Relaxed structures: P63/mmc V2AlC(10-10) on P42/mnm TiO2(110)

1 cell of V2AlC(10-10) on 2 of TiO2(110), with [1-210] along [001]; the film is strained by +2.7% and −0.9% in the plane and +0.2% along its normal. The learned potential PET-MAD placed the film on the substrate, for up to three pairs of terminations. DFT then relaxed up to 6 Å on each side of the interface, with the rest of the substrate held and the rest of the film rigid, and the same atoms of each slab alone.

The interface (10 Al, 10 C, 48 O, 24 Ti and 20 V atoms), relaxed in r2SCAN+rVV10:
112
Lattice="2.9574 0 0 0 12.9754 0 0 0 46.08" pbc="T T F"
O 0.01 6.484 6.744
O 0.01 12.972 6.744
Ti 1.497 0.003 7.806
Ti 1.497 6.491 7.806
O 1.484 2.026 7.872
O 1.485 4.46 7.878
O 1.484 8.514 7.872
O 1.485 10.948 7.878
Ti 0.004 3.245 8.2
Ti 0.004 9.732 8.2
O 0 0.003 9.283
O 0 6.491 9.283
O 0 3.242 9.997
O 0 9.73 9.997
Ti 0.012 -0.001 11.135
Ti 0.012 6.487 11.135
O 1.478 1.298 11.244
O 1.478 5.187 11.243
O 1.478 7.786 11.244
O 1.478 11.675 11.243
Ti 1.478 3.243 11.355
Ti 1.478 9.731 11.355
O 0 3.244 12.531
O 0 9.732 12.531
O 0 0 13.235
O 0 6.488 13.235
Ti 1.479 0 14.505
O 1.479 1.974 14.505
Ti 0 3.244 14.505
O 1.479 4.514 14.505
Ti 1.479 6.488 14.505
O 1.479 8.462 14.505
Ti 0 9.732 14.505
O 1.479 11.001 14.505
O 0 0 15.775
O 0 6.488 15.775
O 0 3.244 16.479
O 0 9.732 16.479
Ti 0 0 17.749
O 1.479 1.27 17.749
Ti 1.479 3.244 17.749
O 1.479 5.218 17.749
Ti 0 6.488 17.749
O 1.479 7.758 17.749
Ti 1.479 9.732 17.749
O 1.479 11.705 17.749
O 0 3.244 19.019
O 0 9.732 19.019
O 0 0 19.723
O 0 6.488 19.723
O 1.479 1.984 20.944
Ti 1.48 6.447 20.933
Ti 1.483 12.951 20.918
Ti 0 3.206 20.992
O 1.478 4.534 21.05
O 1.479 8.45 20.983
Ti 0 9.69 21.019
O 1.478 11.02 21.073
O 2.957 0.149 22.254
O 2.957 6.514 22.327
O 2.957 3.108 23.004
O 2.957 9.53 23.029
O 1.478 11.609 24.001
Ti 2.957 12.768 24.037
Ti 2.957 6.426 24.122
Ti 1.478 3.182 24.288
Ti 1.479 9.606 24.324
O 1.478 5.157 24.385
O 1.478 7.658 24.583
O 1.478 1.063 24.661
O 2.957 3.168 25.535
O 2.957 10.039 25.535
Al 1.478 0.519 26.526
V 2.957 11.155 27.161
V 2.957 2.804 27.367
C 1.478 10.148 28.001
C 1.478 3.926 28.056
Al 2.957 0.567 28.933
V 2.957 9.206 28.948
V 2.957 4.903 28.967
Al 1.478 7.059 29.701
V 1.478 11.398 29.699
V 1.478 2.721 29.791
C 2.957 3.826 30.611
C 2.957 10.315 30.574
Al 1.478 0.563 31.424
V 1.478 4.924 31.44
V 1.478 9.214 31.42
V 2.956 2.704 32.246
Al 2.957 7.069 32.199
V 2.957 11.41 32.227
C 1.477 3.818 33.081
C 1.478 10.305 33.081
Al 2.957 0.573 33.914
V 2.957 4.919 33.92
V 0.001 9.206 33.921
V 1.479 2.693 34.713
Al 1.478 7.059 34.7
V 1.478 11.43 34.712
C 0 3.773 35.551
C 0 10.35 35.55
Al 1.481 0.572 36.384
V 1.48 4.906 36.396
V 1.481 9.215 36.393
Al 0 7.059 37.109
V 0.002 2.694 37.196
V 0.002 11.422 37.199
C 1.481 3.659 38.134
C 1.481 10.456 38.135
V 0.006 4.879 38.641
V 0.005 9.235 38.636
Al 1.479 7.054 39.404

The strained slab of P63/mmc V2AlC(10-10) alone (10 Al, 10 C and 20 V atoms), relaxed in r2SCAN+rVV10:
40
Lattice="2.9574 0 0 0 12.9754 0 0 0 25.92" pbc="T T F"
Al 1.478 0.581 6.508
V 2.957 2.685 7.377
V 2.957 11.452 7.377
C 1.477 3.92 7.873
C 1.478 10.216 7.874
V 2.956 4.903 8.804
V 2.956 9.234 8.804
Al 2.955 0.581 8.966
Al 1.477 7.068 9.561
V 1.476 2.739 9.665
V 1.477 11.399 9.665
C 2.955 3.865 10.481
C 2.956 10.272 10.48
V 1.477 4.947 11.316
V 1.477 9.19 11.316
Al 1.476 0.581 11.351
V 2.955 2.726 12.113
Al 2.956 7.069 12.091
V 2.955 11.412 12.112
C 1.476 3.825 12.962
C 1.477 10.312 12.962
Al 2.956 0.58 13.795
V 2.955 4.926 13.802
V 2.957 9.213 13.803
V 1.478 2.7 14.594
Al 1.476 7.066 14.582
V 1.477 11.438 14.593
C 2.956 3.78 15.432
C 2.956 10.357 15.432
Al 1.479 0.58 16.266
V 1.478 4.914 16.277
V 1.48 9.223 16.275
Al 2.956 7.067 16.991
V 0.001 2.701 17.077
V 0.001 11.43 17.08
C 1.48 3.666 18.015
C 1.48 10.464 18.016
V 0.004 4.887 18.522
V 0.004 9.242 18.518
Al 1.477 7.062 19.286
